Relaxed point defects in AlCdSbTe (Pca21)

Each is one defect in a periodic cell, named by the atoms that it adds and removes. Nearby atoms may have rearranged, and its site needn't be the most stable one. Unless it was free, the lattice is the bulk crystal's, which may come from another functional.

One Te vacancy (Al12Cd12Sb12Te11, charge +2), relaxed in r2SCAN+rVV10:
47
Lattice="-7.7079 0 7.3094 0 -8.9658 7.3094 7.7079 8.9658 7.3094" pbc="T T T"
Sb 0.791 0.9 2.552
Al -0.668 -1.075 3.566
Sb -0.779 -0.904 6.24
Sb -4.586 0.99 6.216
Sb 3.131 1.011 6.277
Te -0.488 3.348 6.49
Te -0.541 -5.695 6.565
Te 3.352 5.63 6.604
Cd 0.637 -3.17 6.716
Al -3.237 -1.044 7.213
Al 0.664 1.081 7.229
Cd 4.53 3.125 7.393
Sb -3.151 -1.051 9.884
Sb 4.584 -0.932 9.924
Sb 0.8 1.023 9.884
Sb 4.572 7.948 9.917
Te -3.365 3.246 10.148
Te -3.356 -5.627 10.166
Te -7.188 -3.34 10.242
Te 4.359 3.331 10.206
Te 0.483 5.672 10.157
Al -4.5 -7.936 10.872
Al -4.508 0.991 10.946
Al -0.872 -0.574 11.034
Al 3.224 1.075 10.976
Cd 7.06 3.101 11.023
Cd -0.628 3.164 10.99
Cd 3.198 5.817 11.022
Cd -0.825 -6.27 11.104
Cd -4.474 -3.166 11.101
Cd 3.76 -3.195 11.181
Sb -0.752 -0.957 13.614
Sb 3.116 0.986 13.605
Te -0.493 3.329 13.817
Te -4.305 -3.34 13.931
Te 3.317 5.656 13.852
Al -7.038 -7.947 14.52
Cd -3.193 -5.89 14.638
Cd 0.634 -3.116 14.649
Al -3.226 -1.018 14.579
Al 4.514 -1.032 14.577
Al 0.656 1.081 14.583
Cd 4.432 3.166 14.647
Cd 0.614 5.827 14.702
Sb 0.739 0.993 17.227
Al -0.642 -1.028 18.227
Sb -0.74 -1.008 20.889

One Te vacancy (Al12Cd12Sb12Te11, charge -2), relaxed in r2SCAN+rVV10:
47
Lattice="-7.7079 0 7.3094 0 -8.9658 7.3094 7.7079 8.9658 7.3094" pbc="T T T"
Sb 0.862 0.901 2.622
Al -0.569 -1.087 3.709
Sb 3.123 0.989 6.214
Te -0.533 3.288 6.206
Sb -4.51 0.972 6.305
Sb -0.589 -1.195 6.428
Te 3.279 5.675 6.37
Te -0.487 -5.765 6.481
Al 0.616 1.09 7.175
Al -3.093 -1.059 7.316
Cd 4.429 3.195 7.27
Cd 0.393 -3.374 8.265
Sb 4.47 -1.094 9.943
Sb 0.7 1.178 9.867
Sb 4.661 7.938 9.932
Sb -2.835 -1.12 10
Te 4.421 3.361 10.135
Te -3.196 -5.686 10.197
Cd -0.169 -5.36 10.232
Te -7.09 -3.323 10.202
Te -3.544 3.429 10.204
Te 0.501 5.675 10.185
Al -4.325 0.984 10.848
Al 3.205 1.089 10.819
Al -4.41 -7.947 10.936
Cd -0.829 3.224 10.946
Cd 2.077 -2.45 10.974
Al -0.242 -1.094 10.96
Cd 3.234 5.823 11.035
Cd -4.354 -3.19 11.126
Sb 3.108 0.973 13.519
Sb -0.783 -1.046 13.621
Te -0.504 3.25 13.808
Te 3.373 5.651 13.877
Te -4.58 -3.3 13.974
Al 4.477 -1.087 14.542
Al -7.022 -8.021 14.565
Cd 0.575 -3.272 14.635
Al -3.271 -1.066 14.586
Al 0.646 0.969 14.569
Cd -3.184 -5.734 14.675
Cd 4.487 3.096 14.664
Cd 0.624 5.753 14.668
Sb 0.793 0.945 17.238
Al -0.721 -1.054 18.202
Cd -0.567 3.116 18.28
Sb -0.742 -1.064 20.879

One Te vacancy (Al12Cd12Sb12Te11, charge -3, atomic moments summing to 0.4 μB), relaxed in r2SCAN+rVV10:
47
Lattice="-7.7079 0 7.3094 0 -8.9658 7.3094 7.7079 8.9658 7.3094" pbc="T T T"
Sb 0.848 0.938 2.595
Al -0.593 -1.024 3.661
Sb 3.125 0.971 6.206
Sb -0.612 -1.133 6.345
Sb -4.53 0.983 6.279
Te -0.54 3.319 6.268
Te 3.296 5.664 6.435
Te -0.47 -5.692 6.51
Al 0.612 1.102 7.161
Al -3.095 -1.037 7.287
Cd 4.433 3.169 7.281
Cd 0.294 -3.233 8.317
Sb 0.716 1.175 9.845
Sb 4.628 7.929 9.924
Sb 4.397 -1.217 9.97
Sb -2.839 -1.131 9.974
Te 4.421 3.296 10.148
Te -3.103 -5.726 10.212
Te -7.101 -3.294 10.195
Te -3.508 3.381 10.199
Te 0.488 5.691 10.2
Cd 0.222 -5.212 10.489
Al -4.34 0.942 10.827
Al 3.194 1.01 10.826
Al -4.428 -7.928 10.911
Al -0.212 -1.14 10.857
Cd -0.8 3.201 10.934
Cd 1.944 -2.726 11.034
Cd 7.151 3.143 11
Cd 3.237 5.782 11.014
Cd -4.323 -3.251 11.074
Sb 3.104 0.979 13.529
Sb -0.796 -1.028 13.559
Te -0.5 3.265 13.802
Te -4.598 -3.289 13.929
Te 3.375 5.65 13.864
Al -7.031 -7.971 14.557
Cd 0.569 -3.217 14.647
Al -3.265 -1.087 14.6
Al 4.472 -1.082 14.551
Al 0.627 0.967 14.56
Cd -3.219 -5.718 14.663
Cd 4.509 3.092 14.689
Cd 0.622 5.783 14.663
Sb 0.758 0.95 17.232
Al -0.777 -1.048 18.195
Sb -0.751 -1.026 20.879

One Sb vacancy (Al12Cd12Sb11Te12, charge +3), relaxed in r2SCAN+rVV10:
47
Lattice="-7.7079 0 7.3094 0 -8.9658 7.3094 7.7079 8.9658 7.3094" pbc="T T T"
Al -0.993 -1.527 3.798
Sb -0.745 -1.015 6.337
Sb -4.489 1.024 6.254
Sb 3.171 0.994 6.355
Te -0.525 -5.615 6.558
Te -0.473 3.322 6.634
Te 3.354 5.619 6.598
Al 0.673 1.033 7.218
Al -3.237 -1.071 7.259
Cd 0.683 -3.14 7.369
Cd 4.548 3.16 7.417
Sb 4.534 7.976 9.849
Sb -3.136 -1.089 9.913
Sb 4.572 -1.009 9.928
Sb 0.735 0.999 9.867
Te -3.438 -5.662 10.061
Te -7.142 -3.313 10.137
Te 0.567 -3.271 10.188
Te 4.367 3.326 10.219
Te -3.388 3.364 10.2
Te 0.509 5.661 10.169
Al -4.503 -7.941 10.906
Al -0.63 -1.02 10.899
Al 3.198 1.035 10.877
Cd 7.074 3.134 10.976
Cd -0.592 3.161 10.96
Cd 3.195 5.801 11.001
Cd -4.478 -3.19 11.111
Cd 3.25 -3.091 11.137
Al -3.931 1.048 11.152
Cd -1.041 -5.228 11.301
Sb 3.077 0.965 13.529
Sb -0.734 -0.978 13.559
Al -7.082 -7.901 13.835
Te -0.496 3.297 13.792
Te 3.352 5.649 13.828
Te -4.339 -3.326 13.893
Al 4.466 -1.042 14.497
Cd 4.434 3.11 14.535
Al -3.16 -1.068 14.596
Al 0.637 1.05 14.568
Cd 0.651 5.764 14.595
Cd -3.205 -5.792 14.708
Cd 0.657 -3.069 14.674
Sb 0.73 0.967 17.241
Al -0.674 -1.08 18.192
Sb -0.775 -1.091 20.863

One Sb vacancy (Al12Cd12Sb11Te12, charge -3), relaxed in r2SCAN+rVV10:
47
Lattice="-7.7079 0 7.3094 0 -8.9658 7.3094 7.7079 8.9658 7.3094" pbc="T T T"
Al 0.074 -0.633 3.156
Sb -0.727 -0.898 6.05
Sb 3.061 0.998 6.285
Te -0.546 3.256 6.332
Sb -4.772 0.983 6.407
Te 3.258 5.703 6.538
Te -0.462 -5.726 6.57
Al -3.154 -0.954 7.234
Cd 0.502 -3.064 7.294
Al 0.585 1.053 7.298
Cd 4.418 3.181 7.31
Al 0.485 -8.059 7.929
Sb 4.563 -1.002 9.95
Sb -3.342 -0.864 9.928
Sb 0.65 1.045 9.969
Sb 4.896 8.078 9.972
Te -7.143 -3.348 10.216
Te 0.372 -3.235 10.165
Te -3.526 3.209 10.223
Te 4.375 3.301 10.176
Te 0.598 5.691 10.212
Te -3.009 -5.76 10.284
Cd 0.218 -6.366 10.429
Cd -4.345 -3.285 10.901
Cd 3.145 -3.204 10.934
Al -0.819 -0.967 10.912
Al 3.152 1.04 10.925
Al -4.417 -7.934 11.005
Al -5.347 0.839 10.959
Cd -0.776 3.223 10.959
Cd 3.438 5.911 11.01
Cd 7.128 3.099 11.055
Sb -0.786 -0.995 13.604
Sb 3.124 1.043 13.599
Te -4.409 -3.315 13.826
Te -0.53 3.314 13.827
Te 3.353 5.688 13.865
Cd 0.488 -3.264 14.644
Al -3.27 -1.034 14.579
Al 4.495 -1.019 14.618
Al 0.637 1.038 14.572
Cd -3.231 -5.852 14.683
Cd 4.528 3.19 14.742
Cd 0.597 5.848 14.697
Sb 0.809 0.96 17.236
Al -0.647 -1.04 18.252
Sb -0.754 -0.942 20.914

One Sb vacancy (Al12Cd12Sb11Te12, charge +1), relaxed in r2SCAN+rVV10:
47
Lattice="-7.7079 0 7.3094 0 -8.9658 7.3094 7.7079 8.9658 7.3094" pbc="T T T"
Cd 0.127 1.778 3.718
Al -0.693 -1.052 3.759
Sb -4.519 1.048 6.233
Sb 3.088 1.035 6.332
Te -0.48 3.258 6.293
Sb -0.737 -0.957 6.412
Te -0.545 -5.535 6.52
Te 3.321 5.71 6.504
Al -3.263 -1.029 7.299
Cd 4.447 3.231 7.343
Al 0.626 1.134 7.373
Cd 0.687 -3.061 7.571
Sb 4.517 -0.982 9.924
Sb 4.617 7.965 9.924
Sb -3.265 -0.951 9.964
Sb 0.683 1.046 10.008
Te 0.488 5.67 10.124
Te -7.064 -3.154 10.203
Te 4.36 3.349 10.177
Te -3.497 3.352 10.158
Te -2.95 -5.78 10.272
Te 0.287 -3.411 10.318
Al -4.441 -7.869 10.855
Al -0.717 -1.025 10.917
Al 3.185 1.078 10.936
Cd 7.092 3.28 10.942
Cd -4.27 -3.335 10.994
Cd 3.018 -3.082 10.966
Al -4.639 1.098 10.998
Cd -0.737 3.195 11.02
Cd 3.196 5.805 11.016
Sb -0.763 -0.96 13.591
Sb 3.103 1.059 13.598
Al -7.109 -7.829 13.835
Te -4.388 -3.292 13.85
Te -0.532 3.361 13.85
Te 3.356 5.655 13.852
Cd -3.152 -5.745 14.631
Cd 0.576 -3.189 14.563
Al -3.219 -1.028 14.568
Al 4.46 -0.993 14.558
Al 0.619 1.084 14.571
Cd 0.658 5.848 14.667
Cd 4.447 3.15 14.795
Sb 0.737 1.05 17.251
Al -0.695 -1.041 18.154
Sb -0.791 -1.044 20.841

One Sb vacancy (Al12Cd12Sb11Te12, charge +2, atomic moments summing to 0.3 μB), relaxed in r2SCAN+rVV10:
47
Lattice="-7.7079 0 7.3094 0 -8.9658 7.3094 7.7079 8.9658 7.3094" pbc="T T T"
Al -0.584 -0.978 3.612
Sb -4.493 1.008 6.239
Sb -0.736 -1.012 6.268
Sb 3.132 0.987 6.352
Te -0.513 -5.631 6.549
Te -0.471 3.293 6.646
Te 3.354 5.64 6.608
Al -3.204 -1.078 7.231
Al 0.644 0.98 7.283
Cd 0.669 -3.119 7.352
Cd 4.523 3.154 7.401
Sb -3.155 -1.079 9.895
Sb 4.556 -1.032 9.929
Sb 0.719 0.997 9.927
Sb 4.659 7.961 9.917
Te -3.417 -5.696 10.073
Te -7.184 -3.261 10.179
Te 0.527 -3.283 10.187
Te -3.439 3.313 10.205
Te 4.365 3.302 10.215
Te 0.518 5.648 10.192
Al -4.494 -7.993 10.876
Al -0.671 -1.023 10.921
Al 3.195 1.019 10.9
Cd -4.503 -3.211 11.036
Cd -0.648 3.154 10.987
Cd 7.093 3.165 10.954
Cd 3.249 5.814 10.979
Cd 3.225 -3.129 11.126
Al -4.2 0.992 11.089
Cd -0.979 -5.358 11.278
Sb 3.085 0.961 13.549
Sb -0.746 -0.993 13.579
Sb -0.78 7.86 13.562
Te -0.501 3.306 13.818
Te 3.353 5.645 13.811
Al -7.077 -7.928 13.91
Te -4.35 -3.331 13.851
Cd 4.445 3.119 14.542
Al -3.186 -1.074 14.587
Al 4.475 -1.024 14.576
Al 0.632 1.043 14.567
Cd -3.219 -5.791 14.702
Cd 0.644 -3.095 14.687
Cd 0.672 5.774 14.666
Sb 0.725 0.962 17.238
Al -0.68 -1.084 18.195

One Sb vacancy (Al12Cd12Sb11Te12, charge -4, atomic moments summing to 0.4 μB), relaxed in r2SCAN+rVV10:
47
Lattice="-7.7079 0 7.3094 0 -8.9658 7.3094 7.7079 8.9658 7.3094" pbc="T T T"
Al -0.019 -0.472 3.172
Sb -0.724 -0.926 6.075
Sb 3.053 0.987 6.138
Te -0.516 3.26 6.348
Sb -4.736 0.976 6.379
Te 3.299 5.695 6.541
Te -0.424 -5.755 6.619
Cd 0.489 -3.092 7.335
Al -3.131 -0.962 7.251
Al 0.623 1.031 7.268
Cd 4.396 3.112 7.303
Al 0.64 -8.073 8.101
Sb 4.565 -0.992 9.927
Sb -3.264 -0.879 9.936
Sb 0.68 1.018 9.949
Sb 4.829 8.06 9.971
Te -7.211 -3.257 10.245
Te 0.414 -3.305 10.211
Te -3.484 3.214 10.194
Te 4.387 3.304 10.176
Te 0.558 5.691 10.214
Te -3.146 -5.717 10.27
Cd -0.01 -6.484 10.509
Al -5.368 0.84 10.695
Cd -4.428 -3.227 10.91
Cd 3.185 -3.212 10.931
Al -0.756 -1.025 10.899
Al 3.17 1.046 10.924
Al -4.445 -7.943 10.987
Cd -0.755 3.185 10.96
Cd 3.381 5.907 11.008
Cd 7.167 3.159 11.09
Sb -0.771 -0.994 13.599
Sb 3.137 1.036 13.599
Te -4.406 -3.305 13.838
Te -0.526 3.31 13.832
Te 3.342 5.688 13.866
Al -3.281 -0.997 14.543
Cd 0.521 -3.251 14.643
Al 4.528 -1.017 14.616
Al 0.646 1.036 14.58
Cd -3.21 -5.852 14.654
Cd 4.55 3.196 14.724
Cd 0.583 5.864 14.725
Sb 0.774 0.969 17.247
Al -0.665 -1.034 18.287
Sb -0.705 -0.882 20.954

One Al vacancy (Al11Cd12Sb12Te12, charge -3), loosely relaxed in r2SCAN+rVV10:
47
Lattice="-7.7079 0 7.3094 0 -8.9658 7.3094 7.7079 8.9658 7.3094" pbc="T T T"
Sb 0.761 0.933 2.304
Al -0.576 -0.938 3.597
Sb -0.729 -0.963 6.273
Sb -4.835 0.954 6.293
Sb 3.138 0.999 6.265
Te -0.495 3.299 6.496
Te 3.325 5.663 6.538
Te -0.393 -5.763 6.595
Al -3.23 -0.918 7.189
Cd 0.489 -3.23 7.269
Al 0.666 1.045 7.27
Cd 4.493 3.161 7.355
Sb -3.137 -0.976 9.904
Sb 4.591 -1.007 9.938
Sb 0.737 0.985 9.942
Sb 4.625 7.962 9.909
Te -3.359 3.279 10.142
Te -3.314 -5.668 10.151
Te -7.202 -3.283 10.201
Te 0.475 -3.322 10.182
Te 4.39 3.311 10.198
Te 0.51 5.675 10.219
Cd -0.543 -6.01 10.939
Al -0.674 -1.061 10.91
Al -4.636 1.01 10.89
Al 3.212 1.032 10.939
Al -4.452 -7.952 10.985
Cd -4.456 -3.177 10.996
Cd 3.21 -3.186 10.984
Cd -0.649 3.146 11.006
Cd 7.151 3.155 11.13
Cd 3.264 5.84 11.059
Sb -0.727 -0.977 13.59
Sb 3.155 1.015 13.602
Te -0.476 3.334 13.847
Te -4.38 -3.318 13.865
Te 3.313 5.688 13.892
Cd -3.278 -5.963 14.546
Al 4.61 -1.044 14.522
Al -3.209 -1.051 14.572
Al 0.682 1.053 14.601
Cd 4.621 3.214 14.578
Cd 0.527 5.984 14.639
Cd 0.6 -3.16 14.687
Sb 0.751 0.973 17.253
Al -0.67 -1.033 18.356
Sb -0.643 -0.702 20.977

One Al vacancy (Al11Cd12Sb12Te12, charge -2, atomic moments summing to 0.5 μB), relaxed in r2SCAN+rVV10:
47
Lattice="-7.7079 0 7.3094 0 -8.9658 7.3094 7.7079 8.9658 7.3094" pbc="T T T"
Sb 0.775 0.944 2.297
Al -0.569 -0.923 3.595
Sb -4.739 0.917 6.245
Sb -0.792 -0.91 6.269
Sb 3.113 1.008 6.279
Te -0.564 3.312 6.503
Te 3.377 5.693 6.542
Te -0.316 -5.757 6.594
Cd 0.437 -3.184 7.269
Al -3.269 -1.045 7.268
Al 0.637 1.072 7.287
Cd 4.488 3.167 7.352
Sb -3.146 -0.986 9.948
Sb 4.588 -1.018 9.942
Sb 0.738 0.987 9.95
Sb 4.629 7.961 9.923
Te -3.316 -5.682 10.181
Te -7.216 -3.275 10.203
Te 0.47 -3.319 10.174
Te -3.367 3.278 10.167
Te 4.398 3.303 10.193
Te 0.527 5.667 10.192
Al -4.526 -7.955 10.886
Cd -0.524 -5.997 10.942
Al -0.666 -1.061 10.913
Al -4.643 1.012 10.913
Al 3.221 1.029 10.931
Cd -4.476 -3.19 11.003
Cd 3.197 -3.184 10.988
Cd -0.644 3.151 11.001
Cd 3.272 5.814 11.045
Cd 7.137 3.174 11.137
Sb -0.725 -0.978 13.587
Sb 3.184 1.015 13.594
Te -0.48 3.325 13.839
Te -4.431 -3.275 13.868
Te 3.323 5.61 13.888
Al 4.664 -1.002 14.541
Cd -3.355 -5.867 14.605
Al -3.206 -1.032 14.579
Al 0.694 1.052 14.574
Cd 4.682 3.163 14.605
Cd 0.537 5.941 14.645
Cd 0.623 -3.16 14.659
Sb 0.696 0.986 17.223
Al -0.659 -1.058 18.318
Sb -0.541 -0.713 20.941

One interstitial Te atom (Al12Cd12Sb12Te13, charge -2), loosely relaxed in r2SCAN+rVV10:
49
Lattice="-7.7079 0 7.3094 0 -8.9658 7.3094 7.7079 8.9658 7.3094" pbc="T T T"
Sb 0.528 0.408 2.749
Al -0.849 -1.482 3.773
Sb 3.069 1.131 6.085
Sb -4.556 1.026 6.246
Te -0.539 3.336 6.349
Te -0.658 -5.672 6.397
Sb -0.743 -1.061 6.389
Te 3.319 5.692 6.428
Al 0.637 1.114 7.158
Al -3.226 -1.004 7.273
Cd 4.466 3.2 7.259
Cd 0.57 -3.236 7.547
Te 1.871 -5.744 8.995
Sb 0.788 1.006 9.828
Sb 4.563 -1.035 9.853
Sb -3.307 -0.784 9.918
Sb 4.528 7.894 9.894
Te 4.296 3.298 10.117
Te 0.534 5.676 10.059
Te -3.358 -5.626 10.162
Te -7.231 -3.567 10.228
Te 0.232 -3.056 10.404
Te -2.765 3.382 10.409
Al -4.693 1.383 10.669
Cd -0.585 -6.098 10.807
Cd 3.151 -3.279 10.815
Al -4.463 -7.95 10.916
Al -0.836 -0.772 10.918
Al 3.212 0.978 10.871
Cd 6.982 2.922 10.921
Cd -4.497 -3.048 10.999
Cd 3.164 5.799 11.022
Cd -0.148 3.176 11.203
Sb 3.101 0.96 13.542
Sb -0.811 -0.848 13.582
Te -4.386 -3.206 13.811
Te 3.296 5.687 13.86
Te -0.413 3.366 13.987
Cd 0.569 -3.103 14.484
Al 4.538 -1.057 14.525
Al -3.293 -0.897 14.482
Al 0.673 1.05 14.621
Cd 4.392 3.147 14.642
Al -7.001 -7.756 14.783
Cd -3.197 -5.763 14.823
Cd 0.59 5.961 14.752
Sb 0.773 0.854 17.251
Al -0.691 -1.128 18.225
Sb -0.698 -0.873 20.886

One interstitial Te atom (Al12Cd12Sb12Te13, charge -1, atomic moments summing to 0.5 μB), relaxed in r2SCAN+rVV10:
49
Lattice="-7.7079 0 7.3094 0 -8.9658 7.3094 7.7079 8.9658 7.3094" pbc="T T T"
Sb 0.564 0.398 2.695
Al -0.952 -1.409 3.757
Sb 3.079 1.1 6.113
Sb -4.558 1.017 6.246
Te -0.499 3.333 6.346
Sb -0.757 -1.04 6.37
Te 3.322 5.674 6.437
Te -0.6 -5.681 6.461
Al 0.643 1.101 7.163
Al -3.235 -1.019 7.283
Cd 4.462 3.184 7.28
Cd 0.556 -3.203 7.527
Te 1.883 -5.869 9.154
Sb 0.778 1.023 9.828
Sb 4.559 -1 9.856
Sb -3.277 -0.843 9.932
Sb 4.451 7.902 9.87
Te 4.313 3.319 10.131
Te 0.527 5.729 10.054
Te -3.351 -5.639 10.168
Te -7.236 -3.458 10.245
Te -2.795 3.429 10.313
Te 0.287 -3.067 10.369
Al -4.633 1.302 10.726
Cd -0.59 -6.067 10.836
Al -4.5 -7.936 10.908
Cd 3.184 -3.219 10.867
Al -0.803 -0.792 10.91
Al 3.208 1.012 10.871
Cd -4.486 -3.085 11.049
Cd 7.005 3.016 10.964
Cd 3.149 5.787 11.037
Cd -0.162 3.224 11.143
Sb 3.093 0.976 13.537
Sb -0.805 -0.87 13.572
Te -4.404 -3.262 13.872
Te -0.448 3.358 13.93
Te 3.297 5.674 13.868
Cd 0.585 -3.092 14.494
Al 4.511 -1.053 14.505
Al -3.281 -0.937 14.493
Al 0.657 1.06 14.603
Cd 4.418 3.139 14.642
Al -7.015 -7.871 14.699
Cd -3.151 -5.792 14.745
Cd 0.584 5.917 14.739
Sb 0.74 0.931 17.241
Al -0.697 -1.073 18.203
Sb -0.724 -0.93 20.864

One interstitial Sb atom (Al12Cd12Sb13Te12, charge +1), loosely relaxed in r2SCAN+rVV10:
49
Lattice="-7.7079 0 7.3094 0 -8.9658 7.3094 7.7079 8.9658 7.3094" pbc="T T T"
Sb 0.68 0.916 2.601
Al -0.687 -1.16 3.501
Sb -0.737 -1.109 6.14
Sb 3.244 1.114 6.167
Sb -4.573 1.064 6.258
Te -0.474 -5.642 6.524
Te 3.337 5.75 6.537
Te -0.447 3.335 6.614
Al 0.739 0.916 6.965
Al -3.174 -0.975 7.197
Cd 4.502 3.275 7.339
Cd 0.596 -3.144 7.474
Sb -1.108 1.344 9.131
Sb 1.394 0.06 9.486
Sb 4.666 -0.964 9.944
Sb -3.169 -0.912 9.888
Sb 4.54 7.998 9.904
Te -7.174 -3.368 10.115
Te -3.39 -5.595 10.194
Te 4.382 3.409 10.158
Te -3.688 3.564 10.162
Te 0.497 5.625 10.207
Te 0.308 -3.459 10.308
Al -4.568 1.163 10.84
Al -4.517 -7.887 10.905
Al -0.667 -1.119 10.939
Al 3.34 1.135 10.955
Cd 7.088 3.119 11.009
Cd 3.207 5.86 11.04
Cd -0.743 -6.007 11.079
Cd -4.519 -3.118 11.075
Cd 3.016 -2.913 11.059
Cd -0.918 3.307 11.086
Sb -0.714 -0.94 13.577
Sb 3.149 1.086 13.583
Te -0.48 3.337 13.83
Te -4.394 -3.181 13.875
Te 3.362 5.704 13.857
Al -7.048 -7.903 14.564
Al 4.512 -0.964 14.557
Al -3.184 -0.942 14.575
Al 0.685 1.079 14.555
Cd 0.645 5.854 14.611
Cd -3.319 -5.691 14.66
Cd 0.649 -3.073 14.703
Cd 4.523 3.222 14.674
Sb 0.741 0.989 17.21
Al -0.587 -1.053 18.243
Sb -0.73 -0.962 20.893

One interstitial Sb atom (Al12Cd12Sb13Te12, charge +3), relaxed in r2SCAN+rVV10:
49
Lattice="-7.7079 0 7.3094 0 -8.9658 7.3094 7.7079 8.9658 7.3094" pbc="T T T"
Sb 0.717 1.005 2.639
Al -0.72 -0.982 3.596
Sb 3.304 1.059 6.209
Sb -0.722 -1 6.31
Sb -4.565 0.954 6.294
Te -0.433 -5.616 6.5
Te -0.478 3.328 6.591
Te 3.389 5.646 6.564
Al -3.306 -1.254 7.208
Al 0.885 1.048 7.175
Cd 4.583 3.207 7.372
Cd 0.591 -3.166 7.497
Sb -1.877 1.104 8.368
Sb -3.167 -1.119 9.947
Sb 4.601 -1.021 9.896
Sb 0.739 0.943 9.904
Sb 4.543 7.977 9.929
Te -3.325 3.297 10.115
Te -3.318 -5.66 10.158
Te -7.362 -3.277 10.19
Te 4.336 3.334 10.17
Te 0.493 5.694 10.209
Te 0.527 -3.372 10.281
Al -4.507 -7.913 10.893
Cd -4.698 -3.355 10.931
Al -4.533 1.016 10.888
Al 3.335 1.045 10.945
Al -0.635 -1.133 10.959
Cd 7.045 3.112 10.991
Cd -0.543 3.194 11.049
Cd 3.203 5.823 11.008
Cd -0.661 -5.866 11.071
Cd 3.213 -3.056 11.098
Sb -0.664 -0.989 13.595
Sb 3.144 0.981 13.575
Te -4.465 -3.09 13.724
Te -0.444 3.315 13.841
Te 3.278 5.503 13.827
Cd -3.512 -5.528 14.496
Al -7.066 -7.888 14.614
Al -3.107 -0.982 14.56
Al 4.531 -1.033 14.574
Al 0.698 1.061 14.581
Cd 4.588 3.08 14.634
Cd 0.706 -3.098 14.724
Cd 0.573 5.857 14.668
Sb 0.738 1.003 17.235
Al -0.648 -1.01 18.243
Sb -0.721 -0.941 20.899

One interstitial Sb atom (Al12Cd12Sb13Te12, charge -1), relaxed in r2SCAN+rVV10:
49
Lattice="-7.7079 0 7.3094 0 -8.9658 7.3094 7.7079 8.9658 7.3094" pbc="T T T"
Al -0.785 -1.272 3.697
Sb 3.049 1 6.19
Sb -0.798 -1.004 6.336
Sb -4.608 0.992 6.265
Te -0.621 -5.705 6.411
Te 3.3 5.648 6.5
Te -0.615 3.309 6.594
Al 0.616 1.059 7.24
Al -3.257 -1.026 7.339
Cd 4.448 3.128 7.268
Cd 0.503 -3.217 7.394
Sb 1.284 -6.47 9.553
Sb -6.531 -0.4 9.594
Sb 4.582 -0.995 9.864
Sb 0.822 1.069 9.892
Sb 4.551 7.956 9.893
Sb -3.043 -0.929 10.001
Te 4.317 3.353 10.118
Te -3.438 -5.638 10.167
Te 0.495 -3.169 10.249
Te 0.586 5.692 10.155
Te -7.281 -3.577 10.325
Te -3.003 3.386 10.326
Al -4.528 1.144 10.849
Al -4.494 -7.95 10.933
Cd 3.267 -3.191 10.946
Al -0.568 -0.902 10.917
Al 3.255 1.048 10.881
Cd 6.962 2.895 10.941
Cd -4.501 -3.079 11.047
Cd -0.802 -5.765 11.125
Cd -0.349 3.222 11.118
Cd 3.24 5.853 11.092
Sb 3.081 0.977 13.542
Sb -0.786 -0.978 13.576
Te -4.451 -3.326 13.889
Te -0.479 3.324 13.93
Te 3.275 5.667 13.916
Al 4.475 -1.054 14.529
Al -3.274 -1.029 14.511
Al -7.083 -7.923 14.615
Cd 0.584 -3.148 14.619
Al 0.626 1.019 14.574
Cd 4.421 3.133 14.646
Cd -3.347 -5.829 14.834
Cd 0.568 5.919 14.818
Sb 0.77 0.871 17.215
Al -0.686 -1.101 18.191
Sb -0.782 -0.986 20.839

One interstitial Sb atom (Al12Cd12Sb13Te12, charge -3), relaxed in r2SCAN+rVV10:
49
Lattice="-7.7079 0 7.3094 0 -8.9658 7.3094 7.7079 8.9658 7.3094" pbc="T T T"
Sb 0.519 0.398 2.773
Al -0.871 -1.496 3.762
Sb 3.066 1.128 6.094
Sb -4.549 1.049 6.266
Te -0.597 3.334 6.327
Te 3.326 5.687 6.325
Te -0.646 -5.669 6.408
Sb -0.729 -1.095 6.391
Al 0.615 1.127 7.119
Cd 4.479 3.223 7.206
Al -3.217 -0.994 7.271
Cd 0.571 -3.253 7.651
Sb 1.874 -5.639 9.154
Sb 0.813 0.995 9.785
Sb 4.557 -1.108 9.874
Sb -3.374 -0.754 9.91
Sb 4.502 7.871 9.881
Te 0.548 5.691 9.992
Te 4.298 3.26 10.082
Te -3.354 -5.651 10.155
Te -7.232 -3.587 10.257
Te 0.084 -2.956 10.47
Te -2.632 3.278 10.451
Cd 3.091 -3.424 10.648
Al -4.709 1.416 10.696
Cd -0.533 -6.042 10.762
Al -4.465 -7.962 10.931
Al -0.919 -0.658 10.915
Al 3.217 0.93 10.853
Cd 6.972 2.908 10.937
Cd -4.464 -3.06 11.002
Cd 3.162 5.758 11.011
Cd -0.003 3.186 11.192
Sb 3.102 0.952 13.531
Sb -0.827 -0.797 13.582
Te -4.39 -3.202 13.811
Te 3.298 5.687 13.853
Te -0.378 3.387 13.977
Cd 0.568 -3.099 14.371
Al 4.54 -1.081 14.501
Al -3.298 -0.898 14.505
Al 0.68 1.064 14.636
Cd 4.398 3.138 14.635
Al -6.97 -7.71 14.841
Cd 0.599 5.977 14.789
Cd -3.237 -5.758 14.929
Sb 0.77 0.847 17.263
Al -0.685 -1.147 18.237
Sb -0.672 -0.851 20.906
